Relaxed structures from a DFT study of the aqueous equilibrium [Fe(NH3)4(H2O)2]²⁺ + NH3 ⇌ [Fe(NH3)5(H2O)]²⁺ + H2O

They can include metastable forms and fragments. Learned potentials proposed many of the starting structures.

A dissolved species (1 Fe, 17 H, 5 N and 1 O atoms, charge +2, quintet), relaxed in B3LYP-D4 in a continuum of water:
24
pbc="F F F"
Fe -0.039 0.004 -0.015
N 0.562 -2.072 0.492
H -0.099 -2.539 1.119
H 1.476 -2.12 0.949
H 0.629 -2.659 -0.344
N 0.141 0.461 2.15
H -0.487 -0.102 2.729
H -0.078 1.439 2.354
H 1.086 0.298 2.509
N 2.072 0.584 -0.436
H 2.581 0.859 0.408
H 2.125 1.384 -1.072
H 2.619 -0.164 -0.872
N -0.372 -0.501 -2.148
H -0.042 -1.444 -2.37
H -1.361 -0.474 -2.408
H 0.114 0.13 -2.791
N -0.805 2.036 -0.473
H -1.779 2.026 -0.788
H -0.775 2.647 0.347
H -0.269 2.51 -1.205
O -2.232 -0.577 0.341
H -2.649 -0.198 1.131
H -2.419 -1.528 0.392

A dissolved species (1 Fe, 15 H and 5 N atoms, charge +2, quintet), relaxed in B3LYP-D4 in a continuum of water:
21
pbc="F F F"
Fe 0.055 -0.007 0.02
N 0.606 2.133 0.293
H -0.154 2.75 -0.008
H 1.43 2.41 -0.247
H 0.802 2.378 1.267
N -0.429 0.335 -2.049
H 0.4 0.184 -2.632
H -0.75 1.286 -2.247
H -1.149 -0.299 -2.409
N 1.971 -0.56 0.828
H 2.537 -1.057 0.133
H 1.877 -1.196 1.626
H 2.534 0.232 1.15
N -1.768 0.285 1.13
H -2.164 1.224 1.029
H -2.511 -0.375 0.884
H -1.591 0.157 2.131
N -0.361 -2.184 -0.193
H -0.342 -2.69 0.697
H -1.292 -2.342 -0.59
H 0.297 -2.665 -0.812

A dissolved species (1 Fe, 17 H, 5 N and 1 O atoms, charge +2, quintet), relaxed in B3LYP-D4 in a continuum of water:
24
pbc="F F F"
Fe 0.028 -0.033 0.014
N 1.486 -0.883 -1.423
H 1.967 -1.709 -1.056
H 1.032 -1.177 -2.292
H 2.216 -0.219 -1.693
N 1.746 0.401 1.351
H 2.236 -0.448 1.644
H 2.45 1.006 0.918
H 1.451 0.874 2.209
N -1.71 -0.619 -1.237
H -2.341 0.162 -1.433
H -1.412 -0.982 -2.146
H -2.281 -1.352 -0.808
N 0.13 1.962 -0.977
H 0.926 2.521 -0.66
H -0.705 2.521 -0.781
H 0.204 1.905 -1.996
N -1.44 0.675 1.522
H -2.061 -0.068 1.854
H -2.047 1.416 1.161
H -0.982 1.059 2.353
O -0.022 -2.102 1.004
H -0.542 -2.782 0.547
H -0.33 -2.128 1.924

A dissolved species (1 Fe, 17 H, 5 N and 1 O atoms, charge +2, quintet), relaxed in B3LYP-D4 in a continuum of water:
24
pbc="F F F"
Fe 0.026 0.028 -0.016
N 0.513 -1.142 1.786
H -0.197 -1.046 2.517
H 1.401 -0.85 2.203
H 0.597 -2.144 1.595
N -0.892 1.641 1.234
H -0.624 1.575 2.219
H -0.61 2.576 0.927
H -1.915 1.63 1.214
N -0.382 1.254 -1.807
H -0.482 0.69 -2.655
H -1.242 1.802 -1.72
H 0.371 1.922 -1.99
N 1.126 -1.417 -1.324
H 0.503 -2.007 -1.881
H 1.722 -2.053 -0.789
H 1.743 -0.943 -1.989
N -1.894 -1.088 -0.201
H -1.763 -2.095 -0.325
H -2.505 -0.972 0.611
H -2.433 -0.769 -1.011
O 2.012 1.147 0.211
H 2.811 0.598 0.166
H 2.113 1.667 1.024

A dissolved species (1 Fe, 17 H, 5 N and 1 O atoms, charge +2, singlet), relaxed in B3LYP-D4 in a continuum of water:
24
pbc="F F F"
Fe -0.028 -0.066 0.014
N -0.808 1.25 1.386
H -0.13 1.957 1.684
H -1.118 0.786 2.245
H -1.619 1.773 1.046
N 0.74 -1.424 -1.319
H 0.418 -2.374 -1.114
H 0.465 -1.239 -2.288
H 1.763 -1.47 -1.326
N 1.703 -0.121 1.121
H 1.598 -0.64 1.997
H 2.495 -0.553 0.636
H 2.023 0.813 1.391
N 0.685 1.475 -1.11
H 0.584 1.305 -2.114
H 0.204 2.36 -0.928
H 1.68 1.664 -0.959
N -1.784 -0.038 -1.047
H -2.42 -0.785 -0.755
H -2.312 0.834 -0.946
H -1.651 -0.164 -2.054
O -0.799 -1.691 1.096
H -1.532 -1.482 1.696
H -0.159 -2.17 1.647

A dissolved species (1 Fe, 17 H, 5 N and 1 O atoms, charge +2, singlet), relaxed in B3LYP-D4 in a continuum of water:
24
pbc="F F F"
Fe -0.025 0.072 -0.009
N -1.953 -0.637 -0.033
H -2.087 -1.434 -0.661
H -2.262 -0.958 0.889
H -2.642 0.063 -0.324
N 1.888 0.824 0.028
H 2.311 0.767 0.959
H 2.534 0.333 -0.597
H 1.943 1.811 -0.238
N -0.378 0.94 1.817
H -0.722 1.898 1.709
H -1.082 0.451 2.378
H 0.453 1.004 2.412
N 0.593 -1.65 0.885
H 0.194 -1.779 1.819
H 0.33 -2.484 0.352
H 1.608 -1.706 1.006
N 0.318 -0.74 -1.863
H -0.261 -1.559 -2.066
H 0.127 -0.071 -2.615
H 1.285 -1.046 -2.001
O -0.69 1.851 -0.905
H -0.029 2.31 -1.447
H -1.451 1.74 -1.497

A dissolved species with 12 outer waters (1 Fe, 41 H, 5 N and 13 O atoms, charge +2, quintet), relaxed in B3LYP-D4 in a continuum of water:
60
pbc="F F F"
Fe 1.144 0.498 0.728
N 1.401 -1.639 1.275
H 1.056 -1.867 2.21
H 2.39 -1.906 1.246
H 0.897 -2.25 0.625
N 1.297 0.928 2.902
H 0.67 0.324 3.442
H 1.038 1.89 3.128
H 2.24 0.783 3.269
N 3.34 0.852 0.451
H 3.729 1.551 1.088
H 3.558 1.172 -0.495
H 3.869 -0.015 0.598
N 1.001 -0.093 -1.414
H 1.411 -1.017 -1.561
H 0.046 -0.139 -1.772
H 1.507 0.553 -2.023
N 0.721 2.606 0.187
H -0.28 2.814 0.184
H 1.151 3.257 0.848
H 1.078 2.848 -0.745
O -1.117 0.304 0.897
H -1.461 0.852 1.648
H -1.404 -0.612 1.123
O -0.583 -0.59 -4.591
H -1.023 -1.11 -3.871
H 0.344 -0.873 -4.577
O -0.955 -0.951 4.006
H -1.231 -1.502 3.241
H -1.259 -1.431 4.791
O -4.138 -3.196 -3.272
H -4.492 -2.909 -4.129
H -4.884 -3.099 -2.659
O 1.639 2.791 -2.735
H 0.747 2.533 -3.07
H 1.919 3.527 -3.299
O 4.487 -1.995 0.994
H 5.11 -2.137 1.723
H 4.853 -2.511 0.259
O -0.861 1.885 -3.477
H -0.738 1.025 -3.96
H -1.358 2.454 -4.083
O -2.449 0.696 -1.474
H -1.893 1.215 -2.095
H -1.949 0.654 -0.624
O -1.894 -1.775 -2.494
H -2.18 -0.912 -2.096
H -2.719 -2.24 -2.768
O -2.022 1.515 3.161
H -1.436 2.272 3.381
H -1.665 0.739 3.645
O -1.819 -2.252 1.656
H -1.413 -2.712 0.875
H -2.768 -2.44 1.611
O -0.486 3.809 3.603
H 0.164 3.808 4.322
H 0.021 4.068 2.818
O -0.6 -3.198 -0.567
H -1.066 -2.711 -1.298
H -0.683 -4.138 -0.787
